Relaxed structures from a DFT study of these cases:
- tricarbonyl(cycloheptatriene)molybdenum adsorbed on a full inhibitor layer of aniline (bound by aniline + OH* → C6H6N* + H2O; 4.5 per nm²) on amorphous Al2O3 with 7.2 OH per nm²
- the reaction [C6H6N]* + Mo(cht)(CO)3 → [C6H6N]Mo(cht)(CO)2* + CO (Mo(cht)(CO)3 = tricarbonyl(cycloheptatriene)molybdenum) at a full inhibitor layer of aniline (bound by aniline + OH* → C6H6N* + H2O; 4.5 per nm²) on amorphous Al2O3 with 7.2 OH per nm²
- the reaction Mo(cht)(CO)3 → Mo(cht)(CO)2* + CO (Mo(cht)(CO)3 = tricarbonyl(cycloheptatriene)molybdenum) at a full inhibitor layer of aniline (bound by aniline + OH* → C6H6N* + H2O; 4.5 per nm²) on amorphous Al2O3 with 7.2 OH per nm²
- tricarbonyl(cycloheptatriene)molybdenum adsorbed on a full inhibitor layer of aniline (bound by aniline + OH* → C6H6N* + H2O; 4.5 per nm²), less one molecule per cell, on amorphous Al2O3 with 7.2 OH per nm²
- the reaction [C6H6N]* + Mo(cht)(CO)3 → [C6H6N]Mo(cht)(CO)2* + CO (Mo(cht)(CO)3 = tricarbonyl(cycloheptatriene)molybdenum) at a full inhibitor layer of aniline (bound by aniline + OH* → C6H6N* + H2O; 4.5 per nm²), less one molecule per cell, on amorphous Al2O3 with 7.2 OH per nm²
- the reaction Mo(cht)(CO)3 → Mo(cht)(CO)2* + CO (Mo(cht)(CO)3 = tricarbonyl(cycloheptatriene)molybdenum) at a full inhibitor layer of aniline (bound by aniline + OH* → C6H6N* + H2O; 4.5 per nm²), less one molecule per cell, on amorphous Al2O3 with 7.2 OH per nm²

They can include metastable forms and reference structures, such as a clean host or a free molecule. Learned potentials proposed many of the starting structures, and made any amorphous part.

A slab (Al36C40H47MoN5O59), relaxed in r2SCAN+rVV10 with the first 52 atoms held:
188
Lattice="10.3634 0 0 -0.0736 10.699 0 0 0 32.5" pbc="T T F"
H 0.559 4.656 6
H 9.607 0.713 6.199
H 5.632 10.403 6.731
O 0.467 5.129 6.829
O 9.748 10.666 6.761
H 9.216 6.821 7.071
O 5.081 10.394 7.52
H 5.85 3.325 7.611
H 1.074 0.032 7.696
O 8.667 6.339 7.703
O 9.895 2.857 7.856
O 7.309 9.059 7.923
O 7.394 1.112 8.008
O 5.21 2.731 8.013
O 2.407 3.369 8.13
Al 9.449 4.684 8.081
Al 1.776 5.05 8.104
O 2.843 6.349 8.106
Al 8.641 10.293 8.097
O 1.708 0.529 8.281
Al 1.059 2.227 8.485
Al 5.694 1.061 8.626
O 7.882 4.029 8.639
O 9.609 8.793 8.656
Al 8.473 2.212 8.85
Al 5.698 9.097 8.78
Al 8.071 7.672 8.858
O 3.776 9.044 9.201
Al 3.864 3.176 9.336
O 0.419 4.942 9.326
O 9.387 0.712 9.424
Al 3.141 7.388 9.432
O 4.031 1.361 9.509
O 6.329 7.542 9.528
Al 2.936 10.63 9.5
O 5.972 10.427 9.972
Al 6.879 4.149 10.114
O 0.801 2.328 10.245
O 5.134 4.168 10.174
Al 10.305 8.272 10.16
O 1.593 7.613 10.329
O 9.011 7.104 10.36
O 7.605 2.534 10.503
O 2.728 4.054 10.619
Al 0.226 0.58 10.739
O 4.096 6.629 10.674
Al 0.954 4.024 10.781
O 1.936 10.629 10.955
O 7.274 5.504 11.122
Al 5.875 6.843 11.183
O 9.971 9.604 11.252
Al 4.009 4.947 11.604
Al 5.865 10.111 11.639
Al 8.893 5.932 11.71
O 10.071 4.555 11.953
Al 7.996 1.805 12.09
Al 1.996 7.287 12.083
O 9.719 1.311 12.206
O 6.368 8.462 12.217
O 4.38 10.563 12.507
O 6.872 0.528 12.595
O 2.492 5.663 12.565
O 5.244 5.956 12.611
O 0.291 7.435 12.67
Al 2.543 10.4 12.683
O 4.468 3.587 12.792
Al 10.097 9.13 12.903
O 7.568 3.111 13.148
O 2.747 8.549 13.069
O 2.315 1.422 13.33
O 8.637 5.931 13.513
O 0.874 10.244 13.532
Al 0.359 1.226 13.724
Al 3.513 2.54 13.819
Al 5.989 3.377 13.756
Al 9.739 4.355 13.823
Al 7.097 8.561 13.906
Al 5.414 0.24 14.028
O 8.844 8.584 13.978
O 0.261 2.895 14.349
Al 2.283 5.408 14.296
Al 5.163 6.18 14.307
O 5.091 1.92 14.497
O 0.584 5.523 14.54
Al 9.974 7.043 14.474
O 2.614 3.736 14.804
O 6.509 7.175 14.789
H 1.657 3.364 14.861
O 6.031 4.733 14.911
O 3.521 6.579 14.862
O 4.016 9.897 14.916
O 6.683 10.047 14.859
O 9.398 0.893 14.974
Al 2.889 8.337 14.95
Al 7.653 5.608 15.09
O 1.038 8.048 15.178
O 8.658 4.133 15.301
Al 8.107 0.064 15.838
Al 9.321 2.556 15.809
H 4.141 9.875 15.886
H 1.973 1.399 16.046
H 6.785 2.155 16.128
N 8.869 6.731 16.076
H 0.962 8.084 16.143
H 8.469 7.646 16.307
N 7.574 1.74 16.621
N 3.012 8.576 16.857
H 1.037 6.232 17.032
H 4.716 6.495 16.985
N 8.747 9.608 17.049
H 4.022 0.584 17.135
C 2.065 1.459 17.127
H 9.761 9.646 17.071
H 2.516 9.407 17.176
N 10.338 2.706 17.314
C 9.269 6.164 17.345
C 3.211 0.97 17.743
H 5.461 2.984 17.692
C 0.233 6 17.719
H 6.177 9.356 17.678
C 1.06 2.099 17.882
C 4.213 6.723 17.915
C 7.314 1.942 18.02
H 9.844 3.238 18.024
H 7.221 5.943 17.957
C 3.318 7.805 17.969
C 8.262 5.792 18.236
C 8.242 9.209 18.285
C 6.171 2.622 18.433
C 6.86 9.135 18.497
H 9.098 0.947 18.689
C 8.204 1.472 18.988
H 5.217 5.16 18.957
C 0.548 5.503 18.98
C 4.505 5.97 19.041
C 3.377 1.014 19.12
C 2.754 8.098 19.227
H 10.171 8.9 19.186
C 1.243 2.132 19.283
H 1.587 5.369 19.25
H 2.077 8.944 19.31
C 9.096 8.881 19.346
C 8.572 5.298 19.493
H 4.284 0.637 19.575
C 6.353 8.777 19.737
C 5.911 2.804 19.788
C 2.372 1.605 19.881
H 0.48 2.605 19.892
C 9.905 5.162 19.873
H 5.28 8.725 19.874
H 4.996 3.299 20.091
H 7.777 5.021 20.173
C 7.943 1.665 20.336
C 3.919 6.255 20.27
C 3.043 7.333 20.346
C 8.583 8.503 20.576
C 6.793 2.329 20.748
C 7.208 8.458 20.786
H 10.152 4.774 20.853
H 2.475 1.679 20.959
H 8.647 1.285 21.067
H 4.145 5.657 21.144
H 2.556 7.573 21.284
H 9.267 8.215 21.367
H 0.811 10.306 21.475
H 3.171 10.277 21.546
H 6.806 8.148 21.744
H 6.583 2.471 21.801
C 1.278 9.976 22.399
C 2.658 9.952 22.443
O 0.067 3.023 22.608
C 0.734 2.214 23.097
H 4.533 9.343 23.228
H 9.686 9.816 23.258
O 4.388 2.586 23.352
H 3.277 8.134 23.44
C 3.479 9.213 23.471
C 0.379 9.774 23.499
C 3.442 1.984 23.622
Mo 1.841 0.892 24.035
C 3.219 9.77 24.847
C 0.695 9.666 24.862
H 10.215 9.633 25.542
C 1.99 9.751 25.475
H 4.078 9.99 25.47
C 1.463 2.031 25.603
O 1.205 2.725 26.488
H 1.975 9.937 26.544

A slab (Al36C40H47MoN5O59), relaxed in r2SCAN+rVV10 with the first 52 atoms held:
188
Lattice="10.3634 0 0 -0.0736 10.699 0 0 0 32.5" pbc="T T F"
H 0.559 4.656 6
H 9.607 0.713 6.199
H 5.632 10.403 6.731
O 0.467 5.129 6.829
O 9.748 10.666 6.761
H 9.216 6.821 7.071
O 5.081 10.394 7.52
H 5.85 3.325 7.611
H 1.074 0.032 7.696
O 8.667 6.339 7.703
O 9.895 2.857 7.856
O 7.309 9.059 7.923
O 7.394 1.112 8.008
O 5.21 2.731 8.013
O 2.407 3.369 8.13
Al 9.449 4.684 8.081
Al 1.776 5.05 8.104
O 2.843 6.349 8.106
Al 8.641 10.293 8.097
O 1.708 0.529 8.281
Al 1.059 2.227 8.485
Al 5.694 1.061 8.626
O 7.882 4.029 8.639
O 9.609 8.793 8.656
Al 8.473 2.212 8.85
Al 5.698 9.097 8.78
Al 8.071 7.672 8.858
O 3.776 9.044 9.201
Al 3.864 3.176 9.336
O 0.419 4.942 9.326
O 9.387 0.712 9.424
Al 3.141 7.388 9.432
O 4.031 1.361 9.509
O 6.329 7.542 9.528
Al 2.936 10.63 9.5
O 5.972 10.427 9.972
Al 6.879 4.149 10.114
O 0.801 2.328 10.245
O 5.134 4.168 10.174
Al 10.305 8.272 10.16
O 1.593 7.613 10.329
O 9.011 7.104 10.36
O 7.605 2.534 10.503
O 2.728 4.054 10.619
Al 0.226 0.58 10.739
O 4.096 6.629 10.674
Al 0.954 4.024 10.781
O 1.936 10.629 10.955
O 7.274 5.504 11.122
Al 5.875 6.843 11.183
O 9.971 9.604 11.252
Al 4.009 4.947 11.604
Al 5.865 10.111 11.64
Al 8.894 5.932 11.711
O 10.071 4.553 11.954
Al 7.997 1.805 12.09
Al 1.994 7.286 12.083
O 9.72 1.313 12.205
O 6.367 8.46 12.217
O 4.379 10.558 12.51
O 6.87 0.53 12.594
O 2.492 5.663 12.565
O 5.243 5.955 12.612
O 0.286 7.429 12.665
Al 2.541 10.397 12.683
O 4.471 3.583 12.786
Al 10.096 9.125 12.903
O 7.572 3.112 13.149
O 2.743 8.547 13.071
O 2.314 1.42 13.328
O 8.635 5.926 13.515
O 0.872 10.241 13.531
Al 0.359 1.224 13.723
Al 3.513 2.54 13.811
Al 5.99 3.375 13.754
Al 9.736 4.35 13.823
Al 7.094 8.557 13.906
Al 5.409 0.237 14.03
O 8.841 8.578 13.975
Al 2.281 5.409 14.296
Al 5.161 6.178 14.309
O 0.265 2.893 14.353
O 5.089 1.919 14.496
O 0.582 5.519 14.539
Al 9.968 7.037 14.475
H 1.652 3.364 14.843
O 2.613 3.735 14.795
O 6.508 7.172 14.79
O 6.028 4.729 14.911
O 3.519 6.579 14.865
O 4.008 9.896 14.923
O 6.681 10.044 14.855
O 9.397 0.894 14.969
Al 2.88 8.335 14.955
Al 7.651 5.602 15.093
O 1.028 8.043 15.17
O 8.66 4.128 15.306
Al 8.109 0.059 15.831
Al 9.327 2.552 15.812
H 4.121 9.893 15.893
H 2.042 1.491 16.038
H 6.793 2.156 16.101
N 8.865 6.723 16.08
H 0.953 8.091 16.135
H 8.47 7.641 16.31
N 7.571 1.739 16.61
N 2.97 8.574 16.861
H 1.029 6.217 17.039
H 4.615 6.444 17.022
N 8.75 9.596 17.032
H 4.072 0.641 17.136
C 2.097 1.474 17.122
H 9.763 9.647 17.075
H 2.487 9.418 17.167
N 10.342 2.676 17.324
C 9.261 6.157 17.351
H 5.455 3.019 17.639
H 6.172 9.294 17.59
C 3.231 0.962 17.742
C 0.224 5.989 17.727
C 1.057 2.045 17.883
C 7.282 1.941 18.001
H 9.837 3.18 18.047
H 7.21 5.957 17.966
C 4.137 6.719 17.953
C 3.265 7.819 17.987
C 8.25 5.798 18.245
C 8.22 9.205 18.262
C 6.138 2.635 18.393
C 6.835 9.112 18.435
H 9.03 0.909 18.703
C 8.139 1.448 18.986
H 5.155 5.196 19.039
C 0.537 5.505 18.993
C 3.344 0.895 19.125
C 4.445 6.011 19.104
C 2.716 8.157 19.241
H 10.128 8.971 19.228
C 1.193 1.973 19.288
H 1.577 5.385 19.27
H 2.05 9.013 19.304
C 9.05 8.923 19.354
C 8.556 5.317 19.507
H 4.231 0.481 19.585
C 5.844 2.803 19.742
C 6.3 8.787 19.673
H 5.225 8.729 19.786
C 2.297 1.398 19.891
H 0.39 2.391 19.884
C 9.889 5.181 19.887
H 4.929 3.309 20.025
H 7.76 5.065 20.197
C 7.838 1.617 20.329
C 3.897 6.359 20.334
C 3.028 7.446 20.389
C 8.51 8.58 20.583
C 6.69 2.296 20.719
C 7.13 8.519 20.755
H 10.13 4.834 20.885
H 2.348 1.348 20.974
H 8.496 1.175 21.069
H 4.172 5.816 21.231
H 2.583 7.746 21.33
H 9.174 8.356 21.409
H 6.706 8.245 21.714
H 6.449 2.421 21.768
H 10.296 2.574 21.844
H 1.886 3.879 21.776
C 0.382 2.801 22.803
C 1.546 3.584 22.764
O 7.479 5.232 22.992
O 0.57 7.575 23.052
C 8.528 5.015 23.425
C 0.37 6.508 23.447
H 2.943 4.954 23.612
H 8.987 2.035 23.731
C 9.99 2.386 23.949
C 2.252 4.16 23.873
Mo -0.019 4.702 24.127
C 2.036 3.917 25.216
C 10.345 2.533 25.275
H 1.99 1.774 25.495
C 1.403 2.661 25.764
H 2.562 4.557 25.914
C 9.817 5.499 25.864
H 9.583 2.303 26.01
H 1.396 2.719 26.852
O 9.539 5.916 26.901

A slab (Al36C40H47MoN5O59), relaxed in r2SCAN+rVV10 with the first 52 atoms held:
188
Lattice="10.3634 0 0 -0.0736 10.699 0 0 0 32.5" pbc="T T F"
H 0.559 4.656 6
H 9.607 0.713 6.199
H 5.632 10.403 6.731
O 0.467 5.129 6.829
O 9.748 10.666 6.761
H 9.216 6.821 7.071
O 5.081 10.394 7.52
H 5.85 3.325 7.611
H 1.074 0.032 7.696
O 8.667 6.339 7.703
O 9.895 2.857 7.856
O 7.309 9.059 7.923
O 7.394 1.112 8.008
O 5.21 2.731 8.013
O 2.407 3.369 8.13
Al 9.449 4.684 8.081
Al 1.776 5.05 8.104
O 2.843 6.349 8.106
Al 8.641 10.293 8.097
O 1.708 0.529 8.281
Al 1.059 2.227 8.485
Al 5.694 1.061 8.626
O 7.882 4.029 8.639
O 9.609 8.793 8.656
Al 8.473 2.212 8.85
Al 5.698 9.097 8.78
Al 8.071 7.672 8.858
O 3.776 9.044 9.201
Al 3.864 3.176 9.336
O 0.419 4.942 9.326
O 9.387 0.712 9.424
Al 3.141 7.388 9.432
O 4.031 1.361 9.509
O 6.329 7.542 9.528
Al 2.936 10.63 9.5
O 5.972 10.427 9.972
Al 6.879 4.149 10.114
O 0.801 2.328 10.245
O 5.134 4.168 10.174
Al 10.305 8.272 10.16
O 1.593 7.613 10.329
O 9.011 7.104 10.36
O 7.605 2.534 10.503
O 2.728 4.054 10.619
Al 0.226 0.58 10.739
O 4.096 6.629 10.674
Al 0.954 4.024 10.781
O 1.936 10.629 10.955
O 7.274 5.504 11.122
Al 5.875 6.843 11.183
O 9.971 9.604 11.252
Al 4.009 4.947 11.604
Al 5.865 10.111 11.639
Al 8.893 5.932 11.71
O 10.071 4.556 11.953
Al 7.996 1.805 12.09
Al 1.996 7.288 12.084
O 9.719 1.31 12.205
O 6.369 8.461 12.218
O 4.38 10.563 12.508
O 6.872 0.527 12.596
O 2.491 5.663 12.564
O 5.245 5.956 12.611
O 0.291 7.435 12.671
Al 2.543 10.4 12.683
O 4.468 3.587 12.792
Al 10.097 9.13 12.903
O 7.568 3.111 13.147
O 2.746 8.549 13.07
O 2.316 1.421 13.329
O 8.638 5.932 13.514
O 0.873 10.244 13.532
Al 0.358 1.227 13.723
Al 3.514 2.539 13.819
Al 5.99 3.376 13.758
Al 9.739 4.356 13.822
Al 7.098 8.561 13.907
Al 5.416 0.239 14.028
O 8.845 8.583 13.98
O 0.259 2.895 14.346
Al 2.284 5.408 14.295
Al 5.164 6.18 14.307
O 5.092 1.919 14.497
O 0.585 5.523 14.54
Al 9.975 7.043 14.477
O 2.617 3.737 14.804
O 6.511 7.175 14.79
H 1.662 3.366 14.867
O 6.031 4.733 14.912
O 3.521 6.579 14.86
O 4.023 9.888 14.917
O 6.685 10.047 14.861
O 9.396 0.893 14.971
Al 2.891 8.335 14.953
Al 7.654 5.608 15.092
O 1.04 8.049 15.181
O 8.657 4.133 15.3
Al 8.109 0.063 15.84
Al 9.321 2.556 15.804
H 4.154 9.862 15.885
H 1.96 1.396 16.008
H 6.786 2.154 16.147
N 8.871 6.727 16.08
H 0.965 8.083 16.146
H 8.472 7.643 16.313
N 7.58 1.738 16.63
N 3.02 8.571 16.862
H 1.045 6.235 17.026
H 4.687 6.459 16.976
N 8.756 9.604 17.045
H 4.037 0.612 17.063
C 2.073 1.468 17.086
H 9.77 9.647 17.058
H 2.535 9.408 17.183
N -0.019 2.707 17.303
C 9.279 6.161 17.349
C 3.234 0.993 17.683
H 5.491 2.993 17.733
C 0.245 6.001 17.717
H 6.192 9.328 17.694
C 1.079 2.109 17.855
C 4.204 6.702 17.912
C 7.34 1.937 18.032
H 9.856 3.236 18.02
H 7.234 5.935 17.973
C 3.328 7.799 17.974
C 8.277 5.788 18.246
C 8.263 9.204 18.285
C 6.209 2.626 18.463
C 6.884 9.117 18.507
H 9.128 0.932 18.674
H 5.194 5.125 18.946
C 8.241 1.46 18.988
C 0.568 5.505 18.976
C 4.496 5.948 19.037
C 3.425 1.049 19.056
H 1.61 5.375 19.241
C 2.786 8.106 19.238
H 10.202 8.92 19.173
C 1.286 2.151 19.252
C 9.129 8.887 19.341
H 2.126 8.965 19.327
H 4.345 0.684 19.494
C 8.596 5.295 19.501
C 2.431 1.638 19.832
C 5.969 2.806 19.823
C 6.39 8.755 19.752
H 0.531 2.621 19.872
C 9.931 5.162 19.875
H 5.319 8.69 19.897
H 5.063 3.308 20.142
H 7.805 5.017 20.186
C 8 1.65 20.339
C 3.932 6.246 20.273
C 3.076 7.34 20.357
C 8.63 8.508 20.575
C 6.861 2.321 20.769
C 7.256 8.447 20.796
H 2.553 1.72 20.907
H 10.184 4.774 20.854
H 8.712 1.265 21.059
H 4.159 5.646 21.146
H 2.611 7.594 21.302
H 9.323 8.232 21.363
H 3.424 10.425 21.423
H 1.073 10.25 21.483
H 6.668 2.466 21.824
H 6.865 8.134 21.757
C 2.993 10.067 22.349
C 1.616 9.968 22.382
O 0.124 2.891 22.581
H 4.956 9.651 23.033
C 0.867 2.147 23.066
O 4.445 2.875 23.204
H 3.838 8.324 23.308
C 3.934 9.418 23.332
H 10.094 9.638 23.344
C 3.58 2.176 23.509
C 0.797 9.691 23.527
Mo 2.11 0.935 23.98
C 3.694 9.955 24.719
C 1.194 9.623 24.871
H 4.559 10.261 25.294
C 2.507 9.829 25.413
C 1.692 2.043 25.559
H 0.395 9.52 25.596
O 1.407 2.716 26.451
H 2.532 10.021 26.48

A slab (Al36C34H42MoN4O60), relaxed in r2SCAN+rVV10 with the first 52 atoms held:
177
Lattice="10.3634 0 0 -0.0736 10.699 0 0 0 32.5" pbc="T T F"
H 0.559 4.656 6
H 9.607 0.713 6.199
H 5.632 10.403 6.731
O 0.467 5.129 6.829
O 9.748 10.666 6.761
H 9.216 6.821 7.071
O 5.081 10.394 7.52
H 5.85 3.325 7.611
H 1.074 0.032 7.696
O 8.667 6.339 7.703
O 9.895 2.857 7.856
O 7.309 9.059 7.923
O 7.394 1.112 8.008
O 5.21 2.731 8.013
O 2.407 3.369 8.13
Al 9.449 4.684 8.081
Al 1.776 5.05 8.104
O 2.843 6.349 8.106
Al 8.641 10.293 8.097
O 1.708 0.529 8.281
Al 1.059 2.227 8.485
Al 5.694 1.061 8.626
O 7.882 4.029 8.639
O 9.609 8.793 8.656
Al 8.473 2.212 8.85
Al 5.698 9.097 8.78
Al 8.071 7.672 8.858
O 3.776 9.044 9.201
Al 3.864 3.176 9.336
O 0.419 4.942 9.326
O 9.387 0.712 9.424
Al 3.141 7.388 9.432
O 4.031 1.361 9.509
O 6.329 7.542 9.528
Al 2.936 10.63 9.5
O 5.972 10.427 9.972
Al 6.879 4.149 10.114
O 0.801 2.328 10.245
O 5.134 4.168 10.174
Al 10.305 8.272 10.16
O 1.593 7.613 10.329
O 9.011 7.104 10.36
O 7.605 2.534 10.503
O 2.728 4.054 10.619
Al 0.226 0.58 10.739
O 4.096 6.629 10.674
Al 0.954 4.024 10.781
O 1.936 10.629 10.955
O 7.274 5.504 11.122
Al 5.875 6.843 11.183
O 9.971 9.604 11.252
Al 4.009 4.947 11.604
Al 5.861 10.111 11.64
Al 8.897 5.92 11.704
O 10.066 4.536 11.952
Al 8.002 1.804 12.089
Al 2.003 7.284 12.081
O 9.722 1.3 12.224
O 6.359 8.46 12.221
O 4.374 10.565 12.511
O 6.862 0.541 12.584
O 2.489 5.659 12.566
O 5.248 5.956 12.611
O 0.291 7.426 12.653
Al 2.538 10.404 12.679
O 4.473 3.583 12.785
Al 10.103 9.127 12.897
O 2.738 8.557 13.068
O 7.595 3.109 13.163
O 2.312 1.418 13.35
O 8.63 5.908 13.503
O 0.88 10.231 13.541
Al 5.999 3.386 13.744
Al 0.348 1.202 13.759
Al 3.517 2.54 13.816
Al 9.711 4.325 13.832
Al 7.1 8.55 13.908
O 8.843 8.579 13.945
Al 5.417 0.236 14.025
Al 2.271 5.419 14.305
Al 5.168 6.188 14.31
O 0.22 2.865 14.393
Al 9.964 7.022 14.422
O 5.099 1.922 14.487
O 0.566 5.496 14.525
O 2.622 3.741 14.805
O 3.524 6.59 14.835
O 6.525 7.167 14.811
O 6.691 10.042 14.834
H 1.685 3.366 14.911
O 6.039 4.738 14.9
Al 2.872 8.345 14.948
O 4.067 9.863 14.938
O 9.42 0.83 15.039
Al 7.667 5.623 15.107
O 1.012 7.988 15.172
O 8.65 4.145 15.343
Al 9.291 2.535 15.822
Al 8.093 0.017 15.865
H 6.771 2.079 15.894
O 8.897 6.729 15.918
H 4.307 9.77 15.879
H 1.863 1.382 16.096
H 0.931 7.963 16.138
H 8.586 7.564 16.315
N 7.498 1.728 16.515
N 3.004 8.554 16.832
H 4.023 0.79 17.088
H 5.715 3.619 17.101
H 3.768 5.996 17.099
N 8.468 9.436 17.091
H 2.712 9.482 17.135
C 2.011 1.514 17.165
H 9.445 9.305 17.329
N 10.203 2.604 17.407
C 3.228 1.153 17.733
H 5.968 10.172 17.712
C 7.127 2.169 17.823
C 2.993 6.3 17.79
C 2.549 7.636 17.778
C 0.995 2.104 17.945
C 6.201 3.203 17.978
C 7.624 8.827 18.037
H 9.669 3.073 18.13
C 6.317 9.288 18.241
H 9.064 7.344 18.636
H 2.843 4.356 18.668
C 2.492 5.383 18.701
H 8.449 0.823 18.84
C 8.056 7.718 18.779
C 1.619 8.011 18.766
H 1.294 9.05 18.812
C 7.733 1.628 18.958
C 3.468 1.296 19.095
C 5.474 8.661 19.149
C 5.897 3.695 19.241
C 1.239 2.201 19.333
H 5.178 4.5 19.338
H 4.467 9.039 19.286
H 4.432 1.041 19.518
C 1.559 5.765 19.661
C 1.145 7.091 19.695
C 7.209 7.096 19.685
C 2.447 1.815 19.889
C 5.911 7.56 19.877
H 0.469 2.635 19.964
H 9.993 10.568 20.133
C 7.429 2.129 20.217
H 7.568 6.236 20.24
C 6.514 3.166 20.368
H 1.181 5.047 20.379
H 0.434 7.419 20.443
H 5.245 7.069 20.576
H 7.832 9.886 20.809
H 2.603 1.956 20.954
H 7.92 1.707 21.085
C 9.934 9.999 21.056
H 6.283 3.544 21.356
H 1.616 10.476 21.384
C 8.65 9.605 21.463
C 0.805 9.869 21.773
O 0.388 3.026 22.556
C 8.276 8.986 22.701
C 0.029 1.95 22.797
H 0.223 7.196 22.807
H 7.213 9.021 22.919
C 1.019 9.2 22.961
Mo 9.667 0.171 23.207
H 1.984 9.352 23.43
C 0.174 8.063 23.479
C 8.03 1.184 23.619
C 9.111 8.507 23.69
O 7.092 1.83 23.82
H 0.58 7.737 24.436
H 8.638 8.219 24.621
C 10.252 0.358 25.098
O 0.24 0.41 26.192

A slab (Al36C34H42MoN4O60), relaxed in r2SCAN+rVV10 with the first 52 atoms held:
177
Lattice="10.3634 0 0 -0.0736 10.699 0 0 0 32.5" pbc="T T F"
H 0.559 4.656 6
H 9.607 0.713 6.199
H 5.632 10.403 6.731
O 0.467 5.129 6.829
O 9.748 10.666 6.761
H 9.216 6.821 7.071
O 5.081 10.394 7.52
H 5.85 3.325 7.611
H 1.074 0.032 7.696
O 8.667 6.339 7.703
O 9.895 2.857 7.856
O 7.309 9.059 7.923
O 7.394 1.112 8.008
O 5.21 2.731 8.013
O 2.407 3.369 8.13
Al 9.449 4.684 8.081
Al 1.776 5.05 8.104
O 2.843 6.349 8.106
Al 8.641 10.293 8.097
O 1.708 0.529 8.281
Al 1.059 2.227 8.485
Al 5.694 1.061 8.626
O 7.882 4.029 8.639
O 9.609 8.793 8.656
Al 8.473 2.212 8.85
Al 5.698 9.097 8.78
Al 8.071 7.672 8.858
O 3.776 9.044 9.201
Al 3.864 3.176 9.336
O 0.419 4.942 9.326
O 9.387 0.712 9.424
Al 3.141 7.388 9.432
O 4.031 1.361 9.509
O 6.329 7.542 9.528
Al 2.936 10.63 9.5
O 5.972 10.427 9.972
Al 6.879 4.149 10.114
O 0.801 2.328 10.245
O 5.134 4.168 10.174
Al 10.305 8.272 10.16
O 1.593 7.613 10.329
O 9.011 7.104 10.36
O 7.605 2.534 10.503
O 2.728 4.054 10.619
Al 0.226 0.58 10.739
O 4.096 6.629 10.674
Al 0.954 4.024 10.781
O 1.936 10.629 10.955
O 7.274 5.504 11.122
Al 5.875 6.843 11.183
O 9.971 9.604 11.252
Al 4.009 4.947 11.604
Al 5.859 10.112 11.641
Al 8.896 5.92 11.704
O 10.065 4.536 11.952
Al 8.001 1.804 12.09
Al 2.004 7.287 12.081
O 9.721 1.299 12.225
O 6.358 8.46 12.222
O 4.373 10.565 12.516
O 6.861 0.542 12.585
O 2.485 5.658 12.558
O 5.251 5.952 12.609
O 0.293 7.429 12.656
Al 2.536 10.403 12.681
O 4.472 3.584 12.788
Al 10.102 9.128 12.897
O 2.739 8.557 13.07
O 7.595 3.109 13.164
O 2.311 1.417 13.352
O 8.631 5.911 13.503
O 0.877 10.233 13.541
Al 6 3.386 13.747
Al 0.345 1.203 13.761
Al 3.517 2.538 13.818
Al 9.71 4.329 13.832
Al 7.1 8.553 13.908
O 8.843 8.583 13.946
Al 5.413 0.236 14.028
Al 2.269 5.414 14.294
Al 5.173 6.185 14.306
O 0.219 2.868 14.392
Al 9.969 7.026 14.426
O 5.098 1.922 14.491
O 0.567 5.499 14.524
O 2.62 3.739 14.804
O 3.526 6.582 14.816
O 6.525 7.169 14.809
O 6.687 10.044 14.836
H 1.682 3.365 14.909
O 6.042 4.738 14.903
O 4.061 9.861 14.949
O 9.419 0.836 15.049
Al 2.881 8.333 14.953
Al 7.669 5.63 15.108
O 1.02 7.996 15.176
O 8.65 4.15 15.344
Al 9.295 2.543 15.827
Al 8.088 0.021 15.868
H 6.769 2.094 15.908
O 8.899 6.737 15.919
H 4.321 9.765 15.883
H 1.861 1.401 16.126
H 0.942 8.002 16.141
H 8.598 7.582 16.309
N 7.496 1.735 16.523
N 3.036 8.485 16.839
H 3.586 5.824 16.922
H 3.99 0.745 17.146
N 8.464 9.424 17.08
C 2.002 1.536 17.195
H 5.696 3.608 17.158
H 2.802 9.413 17.188
N 10.21 2.657 17.407
H 9.436 9.37 17.366
C 2.995 6.195 17.746
H 5.988 10.188 17.75
C 3.198 1.134 17.78
C 7.13 2.156 17.838
C 2.689 7.567 17.828
C 0.993 2.153 17.962
C 6.194 3.176 18.02
C 7.631 8.824 18.04
H 9.677 3.15 18.115
C 6.329 9.29 18.26
H 2.839 4.257 18.627
H 9.073 7.334 18.63
C 2.597 5.309 18.736
H 8.479 0.808 18.817
C 8.063 7.707 18.773
C 7.753 1.597 18.955
C 2.019 7.999 18.988
C 3.419 1.263 19.146
H 1.82 9.06 19.101
C 5.482 8.655 19.157
C 1.229 2.262 19.348
C 5.895 3.636 19.297
H 4.485 9.045 19.319
H 5.165 4.428 19.416
O 10.143 10.155 19.479
H 4.361 0.961 19.587
C 7.199 7.056 19.644
C 5.902 7.521 19.843
C 2.406 1.821 19.924
C 1.905 5.748 19.859
H 0.458 2.713 19.966
C 1.639 7.11 19.981
C 7.454 2.067 20.226
H 7.54 6.161 20.154
C 6.528 3.089 20.406
H 5.223 7.011 20.517
H 1.598 5.046 20.625
C 10.094 10.156 20.633
H 1.126 7.494 20.858
H 2.546 1.93 20.995
H 7.961 1.627 21.078
H 6.296 3.452 21.401
H 7.389 9.224 21.484
H 8.775 7.355 21.861
O 2.811 9.923 22.271
C 7.891 9.209 22.447
C 1.668 9.99 22.424
C 8.801 8.116 22.633
Mo 10.068 10.095 22.593
C 10.29 1.371 22.673
O -0.008 2.521 22.75
H 7.151 0.387 22.917
C 7.706 10.286 23.289
H 0.107 7.128 23.472
C 9.817 7.984 23.592
C 10.187 8.921 24.614
C 8.028 10.284 24.763
C 9.506 10.065 24.98
H 0.804 8.76 25.05
H 7.826 0.552 25.183
H 7.436 9.525 25.291
H 10.087 0.035 25.664
